Relaxed structures from a DFT study of the fcc Cu(111) / 7 atomic planes of Ta-terminated WC-type TaN(0001) / fcc Cu(111) junction

They can include metastable forms and reference structures, such as a clean host or a free molecule. Learned potentials proposed many of the starting structures, and made any amorphous part.

The stack (Cu40N9Ta12), relaxed in r2SCAN under constraints:
61
Lattice="5.0667 0 0 -2.5333 4.3879 0 0 0 43" pbc="T T F"
Cu 0 1.463 6.5
Cu 2.533 1.463 6.5
Cu -1.267 3.657 6.5
Cu 1.267 3.657 6.5
Cu 1.267 0.731 8.562
Cu 3.8 0.731 8.562
Cu 0 2.925 8.562
Cu 2.533 2.925 8.562
Cu 5.061 0 10.611
Cu -1.261 2.196 10.621
Cu 1.274 2.184 10.615
Cu 0.003 4.386 10.62
Cu 0.02 1.461 12.685
Cu 2.576 1.455 12.695
Cu 1.264 3.618 12.673
Cu -1.294 3.685 12.672
Cu 3.941 0.597 14.742
Cu -0.151 2.957 14.722
Cu 1.362 0.866 14.807
Cu 2.544 2.904 14.796
Ta 3.266 1.339 17.071
Ta 0.784 2.773 17.066
Ta -1.79 4.23 17.078
N 1.594 1.311 18.543
N -0.931 2.779 18.539
N 1.594 4.245 18.54
Ta 3.285 1.315 19.964
Ta 0.75 2.778 19.963
Ta -1.783 4.24 19.965
N 1.596 1.315 21.411
N -0.937 2.777 21.411
N 1.595 4.24 21.411
Ta 3.284 1.315 22.858
Ta 0.751 2.777 22.858
Ta -1.783 4.24 22.858
N 1.593 1.319 24.281
N -0.941 2.772 24.282
N 1.602 4.24 24.281
Ta 0.739 2.8 25.749
Ta -1.758 4.24 25.749
Ta 3.27 1.29 25.752
Cu -0.116 4.217 28.023
Cu 1.227 1.868 28.061
Cu 3.76 2.179 28.075
Cu 2.239 4.208 28.054
Cu 1.132 0.518 30.138
Cu 3.657 0.588 30.138
Cu -0.078 2.758 30.143
Cu 2.411 2.751 30.133
Cu -0.116 1.295 32.199
Cu 2.408 1.295 32.202
Cu -1.382 3.481 32.203
Cu 1.154 3.496 32.204
Cu 1.15 2.034 34.257
Cu 3.683 2.034 34.257
Cu -0.117 4.228 34.257
Cu 2.417 4.228 34.257
Cu 1.15 0.572 36.318
Cu 3.683 0.572 36.318
Cu -0.117 2.766 36.318
Cu 2.417 2.766 36.318

The stack (Cu40N9Ta12), relaxed in r2SCAN under constraints:
61
Lattice="5.0667 0 0 -2.5333 4.3879 0 0 0 43" pbc="T T F"
Cu 0 1.463 6.5
Cu 2.533 1.463 6.5
Cu -1.267 3.657 6.5
Cu 1.267 3.657 6.5
Cu 1.267 0.731 8.562
Cu 3.8 0.731 8.562
Cu 0 2.925 8.562
Cu 2.533 2.925 8.562
Cu 1.271 2.191 10.615
Cu 3.803 2.175 10.613
Cu -0.009 4.379 10.613
Cu 2.534 4.378 10.618
Cu 0.04 1.449 12.678
Cu 2.534 1.444 12.683
Cu -1.282 3.599 12.673
Cu 1.239 3.67 12.676
Cu 1.359 0.557 14.748
Cu 2.357 2.902 14.748
Cu 3.882 0.862 14.758
Cu 0 2.9 14.79
Ta 0.817 1.44 17.064
Ta 3.391 2.878 17.063
Ta 0.817 4.321 17.065
N 4.205 1.412 18.533
N 1.681 2.879 18.533
N -0.861 4.346 18.533
Ta 0.83 1.416 19.956
Ta 3.362 2.879 19.956
Ta 0.83 4.342 19.956
N 4.208 1.416 21.403
N 1.674 2.879 21.403
N -0.859 4.342 21.403
Ta 3.363 2.88 22.85
Ta 0.829 1.417 22.85
Ta 0.83 4.342 22.851
N 4.215 1.418 24.274
N 1.673 2.885 24.274
N -0.861 4.338 24.272
Ta 0.861 1.416 25.744
Ta 3.355 2.863 25.739
Ta 0.814 4.367 25.744
Cu 2.564 1.491 28.016
Cu -1.151 3.84 28.031
Cu -0.146 1.517 28.066
Cu 1.394 3.544 28.069
Cu 3.813 0.749 30.136
Cu 1.29 0.815 30.124
Cu 0.038 2.979 30.123
Cu 2.617 2.966 30.133
Cu 0.046 0.05 32.188
Cu 2.569 0.05 32.194
Cu -1.217 2.238 32.194
Cu 1.314 2.252 32.191
Cu 0.048 1.515 34.245
Cu 2.581 1.515 34.245
Cu -1.219 3.709 34.245
Cu 1.315 3.709 34.245
Cu 1.315 0.783 36.307
Cu 3.848 0.783 36.307
Cu 0.048 2.977 36.307
Cu 2.581 2.977 36.307

The stack (Cu40N9Ta12), relaxed in r2SCAN under constraints:
61
Lattice="5.0667 0 0 -2.5333 4.3879 0 0 0 43" pbc="T T F"
Cu 0 1.463 6.5
Cu 2.533 1.463 6.5
Cu -1.267 3.657 6.5
Cu 1.267 3.657 6.5
Cu 1.267 0.731 8.562
Cu 3.8 0.731 8.562
Cu 0 2.925 8.562
Cu 2.533 2.925 8.562
Cu 1.267 2.178 10.618
Cu 3.791 2.178 10.614
Cu 0.002 4.363 10.614
Cu 2.537 4.378 10.614
Cu 2.516 1.395 12.677
Cu -0.029 1.465 12.675
Cu -1.269 3.625 12.684
Cu 1.307 3.632 12.677
Cu 1.086 0.694 14.747
Cu 3.798 0.7 14.791
Cu 2.621 2.742 14.758
Cu 0.084 3.048 14.751
Ta 2.122 0.713 17.063
Ta -0.453 2.153 17.064
Ta 2.082 3.66 17.065
N 0.412 0.713 18.532
N 2.936 2.181 18.532
N 0.403 3.634 18.532
Ta 2.093 0.713 19.955
Ta -0.44 2.176 19.955
Ta 2.094 3.638 19.956
N 0.405 0.713 21.402
N 2.938 2.176 21.403
N 0.405 3.638 21.403
Ta 2.093 0.713 22.85
Ta -0.44 2.176 22.85
Ta 2.094 3.638 22.85
N 0.411 0.713 24.273
N 2.935 2.181 24.273
N 0.402 3.634 24.273
Ta 2.121 0.713 25.742
Ta -0.453 2.153 25.741
Ta 2.081 3.661 25.741
Cu 3.787 0.709 28.014
Cu 1.075 0.706 28.055
Cu 2.609 2.75 28.051
Cu 0.069 3.059 28.053
Cu 2.5 1.404 30.129
Cu -0.044 1.474 30.129
Cu -1.284 3.636 30.121
Cu 1.291 3.642 30.128
Cu 1.249 2.187 32.187
Cu 3.773 2.187 32.191
Cu -0.016 4.372 32.191
Cu 2.52 4.387 32.191
Cu 1.248 0.739 34.244
Cu 3.782 0.739 34.244
Cu -0.018 2.933 34.244
Cu 2.515 2.933 34.244
Cu -0.018 1.47 36.305
Cu 2.515 1.47 36.305
Cu -1.285 3.664 36.305
Cu 1.248 3.664 36.305

The stack (Cu40N9Ta12), relaxed in r2SCAN under constraints:
61
Lattice="5.0667 0 0 -2.5333 4.3879 0 0 0 43" pbc="T T F"
Cu 0.679 0.004 6.5
Cu 3.213 0.004 6.5
Cu -0.587 2.198 6.5
Cu 1.946 2.198 6.5
Cu 0.679 1.467 8.562
Cu 3.213 1.467 8.562
Cu -0.587 3.661 8.562
Cu 1.946 3.661 8.562
Cu 1.948 0.713 10.616
Cu 4.482 0.727 10.617
Cu 0.681 2.914 10.608
Cu 3.207 2.914 10.617
Cu 1.918 2.138 12.678
Cu -0.601 2.207 12.681
Cu -1.854 4.365 12.688
Cu 0.719 4.356 12.681
Cu 2.033 0.549 14.762
Cu 4.573 0.854 14.763
Cu 0.68 2.898 14.8
Cu 3.036 2.9 14.753
Ta 1.49 1.456 17.07
Ta -1.002 2.898 17.069
Ta 1.491 4.338 17.071
N -0.189 1.43 18.539
N 2.354 2.898 18.538
N -0.188 4.365 18.538
Ta 1.503 1.435 19.962
Ta -1.031 2.898 19.962
Ta 1.503 4.361 19.962
N -0.186 1.435 21.409
N 2.348 2.898 21.409
N -0.186 4.361 21.409
Ta 1.503 1.435 22.856
Ta -1.031 2.898 22.856
Ta 1.503 4.361 22.856
N -0.189 1.43 24.279
N 2.354 2.898 24.279
N -0.189 4.366 24.279
Ta 1.489 1.457 25.748
Ta -1.003 2.898 25.748
Ta 1.491 4.338 25.747
Cu 0.667 2.908 28.018
Cu 2.018 0.559 28.06
Cu 4.556 0.867 28.054
Cu 3.022 2.913 28.061
Cu -0.616 2.22 30.136
Cu 1.904 2.151 30.139
Cu -1.87 4.377 30.13
Cu 0.705 4.369 30.138
Cu 1.932 0.726 32.201
Cu 4.466 0.74 32.201
Cu 0.664 2.927 32.21
Cu 3.191 2.927 32.2
Cu 0.662 1.48 34.256
Cu 3.195 1.48 34.256
Cu -0.605 3.674 34.256
Cu 1.929 3.674 34.256
Cu 0.662 0.017 36.318
Cu 3.195 0.017 36.318
Cu -0.605 2.211 36.318
Cu 1.929 2.211 36.318

One of the parted halves (Cu20N9Ta12), relaxed in r2SCAN with the first 8 atoms held:
41
Lattice="5.0667 0 0 -2.5333 4.3879 0 0 0 43" pbc="T T F"
Cu 0 1.463 6.5
Cu 2.533 1.463 6.5
Cu -1.267 3.657 6.5
Cu 1.267 3.657 6.5
Cu 1.267 0.731 8.562
Cu 3.8 0.731 8.562
Cu 0 2.925 8.562
Cu 2.533 2.925 8.562
Cu 0.004 0.001 10.615
Cu 1.268 2.188 10.619
Cu 3.791 2.189 10.615
Cu 0.002 4.374 10.615
Cu 2.517 1.414 12.679
Cu -0.027 1.483 12.676
Cu -1.268 3.644 12.685
Cu 1.307 3.651 12.678
Cu 1.09 0.718 14.751
Cu 3.801 0.724 14.793
Cu 2.622 2.766 14.758
Cu 0.085 3.071 14.752
Ta 2.13 0.734 17.066
Ta -0.445 2.174 17.066
Ta 2.09 3.682 17.067
N 0.42 0.734 18.535
N 2.944 2.201 18.535
N 0.411 3.654 18.534
Ta 2.102 0.734 19.958
Ta -0.431 2.197 19.958
Ta 2.102 3.659 19.958
N 0.414 0.734 21.404
N 2.947 2.197 21.404
N 0.413 3.659 21.404
Ta 2.102 0.734 22.854
Ta -0.431 2.197 22.854
Ta 2.102 3.659 22.854
N 0.414 0.734 24.267
N 2.947 2.197 24.267
N 0.414 3.659 24.267
Ta 2.102 0.734 25.738
Ta -0.431 2.197 25.738
Ta 2.102 3.659 25.738

One of the parted halves (Cu20), relaxed in r2SCAN with the first 8 atoms held:
20
Lattice="5.0667 0 0 -2.5333 4.3879 0 0 0 43" pbc="T T F"
Cu 1.248 0.739 34.244
Cu 3.782 0.739 34.244
Cu -0.018 2.933 34.244
Cu 2.515 2.933 34.244
Cu -0.018 1.47 36.305
Cu 2.515 1.47 36.305
Cu -1.285 3.664 36.305
Cu 1.248 3.664 36.305
Cu 1.253 0.736 28.087
Cu 3.786 0.736 28.087
Cu -0.014 2.93 28.088
Cu 2.519 2.93 28.087
Cu -0.015 1.461 30.129
Cu 2.517 1.461 30.129
Cu -1.281 3.654 30.129
Cu 1.252 3.656 30.129
Cu 2.517 0.003 32.187
Cu 5.05 0.003 32.187
Cu 1.25 2.197 32.187
Cu 3.783 2.196 32.187
